Relaxed structures from a DFT study of H2S adsorbed on bare Ru(10-10)

They can include metastable forms and reference structures, such as a clean host or a free molecule. Learned potentials proposed many of the starting structures, and made any amorphous part.

A slab (H2Ru64S), relaxed in r2SCAN+rVV10 with the first 32 atoms held:
67
Lattice="10.788 0 0 -5.394 8.5036 0 0 0 25" pbc="T T F"
Ru 0 1.063 5
Ru 2.697 1.063 5
Ru 5.394 1.063 5
Ru 8.091 1.063 5
Ru -2.697 5.315 5
Ru 0 5.315 5
Ru 2.697 5.315 5
Ru 5.394 5.315 5
Ru -1.349 3.189 5.779
Ru 1.349 3.189 5.779
Ru 4.045 3.189 5.779
Ru 6.743 3.189 5.779
Ru -4.045 7.441 5.779
Ru -1.349 7.441 5.779
Ru 1.349 7.441 5.779
Ru 4.045 7.441 5.779
Ru 1.349 1.063 7.336
Ru 4.045 1.063 7.336
Ru 6.743 1.063 7.336
Ru 9.44 1.063 7.336
Ru -1.349 5.315 7.336
Ru 1.349 5.315 7.336
Ru 4.045 5.315 7.336
Ru 6.743 5.315 7.336
Ru 0 3.189 8.114
Ru 2.697 3.189 8.114
Ru 5.394 3.189 8.114
Ru 8.091 3.189 8.114
Ru -2.697 7.441 8.114
Ru 0 7.441 8.114
Ru 2.697 7.441 8.114
Ru 5.394 7.441 8.114
Ru 0.001 1.066 9.707
Ru 2.696 1.056 9.705
Ru 5.393 1.065 9.708
Ru 8.09 1.06 9.703
Ru -2.698 5.322 9.705
Ru -0.001 5.313 9.707
Ru 2.697 5.318 9.703
Ru 5.395 5.312 9.707
Ru -1.351 3.188 10.468
Ru 1.352 3.189 10.468
Ru 4.043 3.19 10.468
Ru 6.746 3.189 10.468
Ru -4.055 7.441 10.47
Ru -1.346 7.441 10.474
Ru 1.341 7.441 10.481
Ru 4.053 7.441 10.479
Ru 1.349 1.07 12.016
Ru 4.053 1.077 12.014
Ru 6.747 1.068 12.019
Ru 9.437 1.066 12.019
Ru -1.341 5.301 12.014
Ru 1.353 5.31 12.019
Ru 4.043 5.312 12.019
Ru 6.743 5.308 12.016
Ru 0.002 3.185 12.689
Ru 2.699 3.186 12.687
Ru 5.396 3.193 12.689
Ru 8.093 3.192 12.688
Ru -2.694 7.441 12.712
Ru 0.012 7.441 12.679
Ru 2.698 7.441 12.688
Ru 5.374 7.441 12.686
S -2.652 7.452 15.051
H -1.828 8.452 15.448
H -1.779 6.5 15.46

A slab (H2Ru64S), relaxed in r2SCAN+rVV10 with the first 32 atoms held:
67
Lattice="10.788 0 0 -5.394 8.5036 0 0 0 25" pbc="T T F"
Ru 0 1.063 5
Ru 2.697 1.063 5
Ru 5.394 1.063 5
Ru 8.091 1.063 5
Ru -2.697 5.315 5
Ru 0 5.315 5
Ru 2.697 5.315 5
Ru 5.394 5.315 5
Ru -1.349 3.189 5.779
Ru 1.349 3.189 5.779
Ru 4.045 3.189 5.779
Ru 6.743 3.189 5.779
Ru -4.045 7.441 5.779
Ru -1.349 7.441 5.779
Ru 1.349 7.441 5.779
Ru 4.045 7.441 5.779
Ru 1.349 1.063 7.336
Ru 4.045 1.063 7.336
Ru 6.743 1.063 7.336
Ru 9.44 1.063 7.336
Ru -1.349 5.315 7.336
Ru 1.349 5.315 7.336
Ru 4.045 5.315 7.336
Ru 6.743 5.315 7.336
Ru 0 3.189 8.114
Ru 2.697 3.189 8.114
Ru 5.394 3.189 8.114
Ru 8.091 3.189 8.114
Ru -2.697 7.441 8.114
Ru 0 7.441 8.114
Ru 2.697 7.441 8.114
Ru 5.394 7.441 8.114
Ru 0.006 1.061 9.694
Ru 2.7 1.064 9.705
Ru 5.39 1.065 9.705
Ru 8.086 1.063 9.698
Ru -2.701 5.322 9.704
Ru 0.005 5.317 9.704
Ru 2.695 5.314 9.704
Ru 5.395 5.324 9.701
Ru -1.349 3.188 10.462
Ru 1.342 3.178 10.461
Ru 4.046 3.2 10.494
Ru 6.748 3.188 10.458
Ru -4.04 7.443 10.473
Ru -1.341 7.443 10.47
Ru 1.343 7.441 10.466
Ru 4.038 7.439 10.456
Ru 1.358 1.069 12.016
Ru 4.052 1.054 12.023
Ru 6.731 1.06 12.009
Ru 9.44 1.059 11.994
Ru -1.346 5.314 12.008
Ru 1.321 5.304 11.999
Ru 4.043 5.33 12.013
Ru 6.763 5.303 12.001
Ru -0.017 3.177 12.681
Ru 2.684 3.212 12.721
Ru 5.411 3.213 12.715
Ru 8.099 3.172 12.675
Ru -2.684 7.414 12.717
Ru -0.012 7.439 12.691
Ru 2.71 7.507 12.742
Ru 5.388 7.478 12.775
H 4.042 2.283 13.594
H -4.02 8.355 13.629
S 4.005 6.2 14.146

A slab (H2Ru64S), relaxed in rev-vdW-DF2 with the first 32 atoms held:
67
Lattice="10.8452 0 0 -5.4226 8.5487 0 0 0 25.1325" pbc="T T F"
Ru 0 1.069 5.027
Ru 2.711 1.069 5.027
Ru 5.423 1.069 5.027
Ru 8.134 1.069 5.027
Ru -2.711 5.343 5.027
Ru 0 5.343 5.027
Ru 2.711 5.343 5.027
Ru 5.423 5.343 5.027
Ru -1.356 3.206 5.81
Ru 1.356 3.206 5.81
Ru 4.066 3.206 5.81
Ru 6.779 3.206 5.81
Ru -4.066 7.48 5.81
Ru -1.356 7.48 5.81
Ru 1.356 7.48 5.81
Ru 4.066 7.48 5.81
Ru 1.356 1.069 7.375
Ru 4.066 1.069 7.375
Ru 6.779 1.069 7.375
Ru 9.49 1.069 7.375
Ru -1.356 5.343 7.375
Ru 1.356 5.343 7.375
Ru 4.066 5.343 7.375
Ru 6.779 5.343 7.375
Ru 0 3.206 8.157
Ru 2.711 3.206 8.157
Ru 5.423 3.206 8.157
Ru 8.134 3.206 8.157
Ru -2.711 7.48 8.157
Ru 0 7.48 8.157
Ru 2.711 7.48 8.157
Ru 5.423 7.48 8.157
Ru 0.001 1.062 9.752
Ru 2.709 1.068 9.753
Ru 5.425 1.068 9.753
Ru 8.133 1.062 9.752
Ru -2.713 5.344 9.753
Ru 0.002 5.344 9.752
Ru 2.71 5.35 9.752
Ru 5.424 5.35 9.752
Ru -1.355 3.206 10.514
Ru 1.355 3.206 10.514
Ru 4.067 3.206 10.514
Ru 6.778 3.206 10.514
Ru -4.059 7.48 10.525
Ru -1.355 7.48 10.531
Ru 1.348 7.48 10.525
Ru 4.067 7.48 10.534
Ru 1.361 1.074 12.075
Ru 4.066 1.074 12.077
Ru 6.773 1.074 12.075
Ru 9.49 1.099 12.063
Ru -1.355 5.338 12.077
Ru 1.351 5.338 12.075
Ru 4.067 5.313 12.063
Ru 6.783 5.338 12.075
Ru 0.001 3.204 12.753
Ru 2.71 3.208 12.753
Ru 5.424 3.208 12.753
Ru 8.133 3.204 12.753
Ru -2.688 7.48 12.756
Ru -0.024 7.48 12.756
Ru 2.719 7.48 12.777
Ru 5.415 7.48 12.777
S 4.066 7.48 14.682
H 4.066 6.475 15.616
H 4.066 8.486 15.616

A slab (H2Ru64S), relaxed in vdW-DF2 with the first 32 atoms held:
67
Lattice="11.1785 0 0 -5.5893 8.8114 0 0 0 25.905" pbc="T T F"
Ru 0 1.101 5.181
Ru 2.795 1.101 5.181
Ru 5.589 1.101 5.181
Ru 8.384 1.101 5.181
Ru -2.795 5.507 5.181
Ru 0 5.507 5.181
Ru 2.795 5.507 5.181
Ru 5.589 5.507 5.181
Ru -1.398 3.304 5.988
Ru 1.398 3.304 5.988
Ru 4.191 3.304 5.988
Ru 6.987 3.304 5.988
Ru -4.191 7.71 5.988
Ru -1.398 7.71 5.988
Ru 1.398 7.71 5.988
Ru 4.191 7.71 5.988
Ru 1.398 1.101 7.602
Ru 4.191 1.101 7.602
Ru 6.987 1.101 7.602
Ru 9.782 1.101 7.602
Ru -1.398 5.507 7.602
Ru 1.398 5.507 7.602
Ru 4.191 5.507 7.602
Ru 6.987 5.507 7.602
Ru 0 3.304 8.408
Ru 2.795 3.304 8.408
Ru 5.589 3.304 8.408
Ru 8.384 3.304 8.408
Ru -2.795 7.71 8.408
Ru 0 7.71 8.408
Ru 2.795 7.71 8.408
Ru 5.589 7.71 8.408
Ru 0.001 1.095 10.053
Ru 2.791 1.099 10.054
Ru 5.593 1.099 10.054
Ru 8.383 1.095 10.053
Ru -2.798 5.51 10.054
Ru 0.003 5.51 10.053
Ru 2.794 5.513 10.053
Ru 5.59 5.513 10.053
Ru -1.397 3.307 10.833
Ru 1.397 3.304 10.834
Ru 4.192 3.302 10.833
Ru 6.986 3.304 10.834
Ru -4.19 7.71 10.858
Ru -1.397 7.71 10.854
Ru 1.395 7.71 10.858
Ru 4.193 7.71 10.862
Ru 9.782 1.138 12.436
Ru 4.192 5.471 12.436
Ru 1.404 1.111 12.455
Ru 4.191 1.109 12.458
Ru 6.98 1.111 12.455
Ru -1.397 5.5 12.458
Ru 1.391 5.498 12.455
Ru 6.993 5.498 12.455
Ru 0.001 3.301 13.145
Ru 2.794 3.308 13.145
Ru 5.59 3.308 13.145
Ru 8.383 3.301 13.145
Ru -2.769 7.71 13.146
Ru -0.026 7.71 13.146
Ru 2.796 7.71 13.168
Ru 5.588 7.71 13.168
S 4.191 7.71 15.194
H 4.191 6.711 16.125
H 4.191 8.71 16.125

A slab (H2Ru64S), relaxed in RPBE with the first 32 atoms held:
67
Lattice="10.939 0 0 -5.4695 8.6226 0 0 0 25.35" pbc="T T F"
Ru 0 1.078 5.07
Ru 2.735 1.078 5.07
Ru 5.47 1.078 5.07
Ru 8.204 1.078 5.07
Ru -2.735 5.389 5.07
Ru 0 5.389 5.07
Ru 2.735 5.389 5.07
Ru 5.47 5.389 5.07
Ru -1.368 3.234 5.86
Ru 1.368 3.234 5.86
Ru 4.102 3.234 5.86
Ru 6.837 3.234 5.86
Ru -4.102 7.545 5.86
Ru -1.368 7.545 5.86
Ru 1.368 7.545 5.86
Ru 4.102 7.545 5.86
Ru 1.368 1.078 7.439
Ru 4.102 1.078 7.439
Ru 6.837 1.078 7.439
Ru 9.572 1.078 7.439
Ru -1.368 5.389 7.439
Ru 1.368 5.389 7.439
Ru 4.102 5.389 7.439
Ru 6.837 5.389 7.439
Ru 0 3.234 8.228
Ru 2.735 3.234 8.228
Ru 5.47 3.234 8.228
Ru 8.204 3.234 8.228
Ru -2.735 7.545 8.228
Ru 0 7.545 8.228
Ru 2.735 7.545 8.228
Ru 5.47 7.545 8.228
Ru 0.001 1.071 9.838
Ru 2.732 1.077 9.839
Ru 5.472 1.077 9.839
Ru 8.203 1.071 9.838
Ru -2.738 5.39 9.839
Ru 0.003 5.39 9.838
Ru 2.734 5.396 9.838
Ru 5.471 5.396 9.838
Ru -1.367 3.233 10.607
Ru 1.367 3.234 10.607
Ru 4.103 3.234 10.607
Ru 6.836 3.234 10.607
Ru -4.096 7.545 10.62
Ru -1.367 7.545 10.625
Ru 1.361 7.545 10.62
Ru 4.103 7.545 10.629
Ru 1.372 1.083 12.18
Ru 4.102 1.083 12.182
Ru 6.832 1.083 12.18
Ru 9.572 1.108 12.166
Ru -1.367 5.384 12.182
Ru 1.363 5.385 12.18
Ru 4.103 5.359 12.166
Ru 6.842 5.385 12.18
Ru 0.001 3.232 12.856
Ru 2.734 3.236 12.856
Ru 5.47 3.236 12.856
Ru 8.203 3.232 12.856
Ru -2.71 7.545 12.863
Ru -0.025 7.545 12.863
Ru 2.747 7.545 12.89
Ru 5.457 7.545 12.89
S 4.102 7.545 14.815
H 4.102 6.547 15.755
H 4.102 8.543 15.755

A slab (H2Ru64S), relaxed in rev-vdW-DF2 with the first 32 atoms held:
67
Lattice="10.8452 0 0 -5.4226 8.5487 0 0 0 25.1325" pbc="T T F"
Ru 0 1.069 5.027
Ru 2.711 1.069 5.027
Ru 5.423 1.069 5.027
Ru 8.134 1.069 5.027
Ru -2.711 5.343 5.027
Ru 0 5.343 5.027
Ru 2.711 5.343 5.027
Ru 5.423 5.343 5.027
Ru -1.356 3.206 5.81
Ru 1.356 3.206 5.81
Ru 4.066 3.206 5.81
Ru 6.779 3.206 5.81
Ru -4.066 7.48 5.81
Ru -1.356 7.48 5.81
Ru 1.356 7.48 5.81
Ru 4.066 7.48 5.81
Ru 1.356 1.069 7.375
Ru 4.066 1.069 7.375
Ru 6.779 1.069 7.375
Ru 9.49 1.069 7.375
Ru -1.356 5.343 7.375
Ru 1.356 5.343 7.375
Ru 4.066 5.343 7.375
Ru 6.779 5.343 7.375
Ru 0 3.206 8.157
Ru 2.711 3.206 8.157
Ru 5.423 3.206 8.157
Ru 8.134 3.206 8.157
Ru -2.711 7.48 8.157
Ru 0 7.48 8.157
Ru 2.711 7.48 8.157
Ru 5.423 7.48 8.157
Ru 0.003 1.068 9.746
Ru 2.712 1.071 9.749
Ru 5.423 1.07 9.743
Ru -2.697 5.345 9.729
Ru 2.699 5.342 9.728
Ru 5.42 5.339 9.745
Ru 8.131 1.066 9.752
Ru 0 5.346 9.752
Ru -1.355 3.204 10.518
Ru 1.347 3.209 10.512
Ru 4.057 3.216 10.535
Ru 6.796 3.217 10.518
Ru -4.056 7.469 10.526
Ru -1.363 7.486 10.508
Ru 1.355 7.48 10.529
Ru 4.065 7.469 10.517
Ru 1.339 1.06 12.066
Ru 4.079 1.064 12.07
Ru 6.769 1.086 12.067
Ru 9.507 1.05 12.062
Ru -1.367 5.347 12.069
Ru 1.361 5.322 12.079
Ru 6.817 5.332 12.08
Ru 4.034 5.35 12.075
Ru -0.011 3.211 12.743
Ru 2.682 3.186 12.778
Ru 5.414 3.215 12.812
Ru 8.174 3.167 12.755
Ru -2.684 7.505 12.755
Ru 0.006 7.486 12.766
Ru 2.67 7.54 12.776
Ru 5.434 7.49 12.782
H 4.066 2.256 13.673
H 1.355 6.59 13.694
S 5.426 5.38 13.977

A slab (H2Ru64S), relaxed in vdW-DF2 with the first 32 atoms held:
67
Lattice="11.1785 0 0 -5.5893 8.8114 0 0 0 25.905" pbc="T T F"
Ru 0 1.101 5.181
Ru 2.795 1.101 5.181
Ru 5.589 1.101 5.181
Ru 8.384 1.101 5.181
Ru -2.795 5.507 5.181
Ru 0 5.507 5.181
Ru 2.795 5.507 5.181
Ru 5.589 5.507 5.181
Ru -1.398 3.304 5.988
Ru 1.398 3.304 5.988
Ru 4.191 3.304 5.988
Ru 6.987 3.304 5.988
Ru -4.191 7.71 5.988
Ru -1.398 7.71 5.988
Ru 1.398 7.71 5.988
Ru 4.191 7.71 5.988
Ru 1.398 1.101 7.602
Ru 4.191 1.101 7.602
Ru 6.987 1.101 7.602
Ru 9.782 1.101 7.602
Ru -1.398 5.507 7.602
Ru 1.398 5.507 7.602
Ru 4.191 5.507 7.602
Ru 6.987 5.507 7.602
Ru 0 3.304 8.408
Ru 2.795 3.304 8.408
Ru 5.589 3.304 8.408
Ru 8.384 3.304 8.408
Ru -2.795 7.71 8.408
Ru 0 7.71 8.408
Ru 2.795 7.71 8.408
Ru 5.589 7.71 8.408
Ru 0.001 1.098 10.046
Ru 5.59 1.103 10.046
Ru -2.781 5.506 10.027
Ru 2.783 5.509 10.029
Ru 5.591 5.498 10.047
Ru 2.794 1.11 10.051
Ru 8.384 1.094 10.055
Ru -0.001 5.517 10.054
Ru -1.395 3.303 10.842
Ru 1.382 3.306 10.819
Ru 7.009 3.319 10.832
Ru -1.415 7.712 10.816
Ru 4.197 7.692 10.83
Ru 4.181 3.321 10.87
Ru -4.178 7.695 10.854
Ru 1.4 7.713 10.867
Ru 1.377 1.099 12.443
Ru 4.214 1.085 12.435
Ru 6.963 1.14 12.443
Ru 9.793 1.074 12.443
Ru -1.41 5.52 12.446
Ru 1.414 5.478 12.441
Ru 4.147 5.524 12.47
Ru 7.028 5.488 12.464
Ru -0.007 3.319 13.13
Ru 8.431 3.258 13.149
Ru -2.756 7.754 13.146
Ru 2.764 3.262 13.178
Ru 5.557 3.301 13.228
Ru 0.02 7.682 13.172
Ru 5.607 7.739 13.172
Ru 2.726 7.764 13.189
H 4.175 2.699 14.269
S 5.608 5.594 14.409
H 1.372 7.7 14.421

A slab (H2Ru64S), relaxed in RPBE with the first 32 atoms held:
67
Lattice="10.939 0 0 -5.4695 8.6226 0 0 0 25.35" pbc="T T F"
Ru 0 1.078 5.07
Ru 2.735 1.078 5.07
Ru 5.47 1.078 5.07
Ru 8.204 1.078 5.07
Ru -2.735 5.389 5.07
Ru 0 5.389 5.07
Ru 2.735 5.389 5.07
Ru 5.47 5.389 5.07
Ru -1.368 3.234 5.86
Ru 1.368 3.234 5.86
Ru 4.102 3.234 5.86
Ru 6.837 3.234 5.86
Ru -4.102 7.545 5.86
Ru -1.368 7.545 5.86
Ru 1.368 7.545 5.86
Ru 4.102 7.545 5.86
Ru 1.368 1.078 7.439
Ru 4.102 1.078 7.439
Ru 6.837 1.078 7.439
Ru 9.572 1.078 7.439
Ru -1.368 5.389 7.439
Ru 1.368 5.389 7.439
Ru 4.102 5.389 7.439
Ru 6.837 5.389 7.439
Ru 0 3.234 8.228
Ru 2.735 3.234 8.228
Ru 5.47 3.234 8.228
Ru 8.204 3.234 8.228
Ru -2.735 7.545 8.228
Ru 0 7.545 8.228
Ru 2.735 7.545 8.228
Ru 5.47 7.545 8.228
Ru 0.004 1.077 9.832
Ru 2.735 1.081 9.835
Ru 5.47 1.08 9.828
Ru 8.201 1.075 9.838
Ru -2.719 5.391 9.814
Ru -0.001 5.392 9.838
Ru 2.722 5.388 9.812
Ru 5.466 5.385 9.829
Ru -1.366 3.231 10.611
Ru 1.358 3.238 10.604
Ru 4.091 3.245 10.629
Ru 6.856 3.246 10.61
Ru -4.09 7.532 10.62
Ru 1.366 7.545 10.622
Ru 4.1 7.532 10.609
Ru -1.375 7.553 10.599
Ru 1.348 1.068 12.17
Ru 4.116 1.075 12.177
Ru 6.827 1.097 12.171
Ru 9.591 1.056 12.167
Ru -1.38 5.394 12.173
Ru 1.373 5.368 12.186
Ru 4.069 5.397 12.183
Ru 6.877 5.377 12.19
Ru -0.012 3.239 12.847
Ru 2.707 3.211 12.885
Ru 5.454 3.245 12.924
Ru 8.248 3.191 12.86
Ru -2.706 7.572 12.86
Ru 0.01 7.55 12.873
Ru 2.687 7.607 12.884
Ru 5.483 7.552 12.891
H 4.1 2.278 13.769
H 1.365 6.656 13.793
S 5.474 5.428 14.089
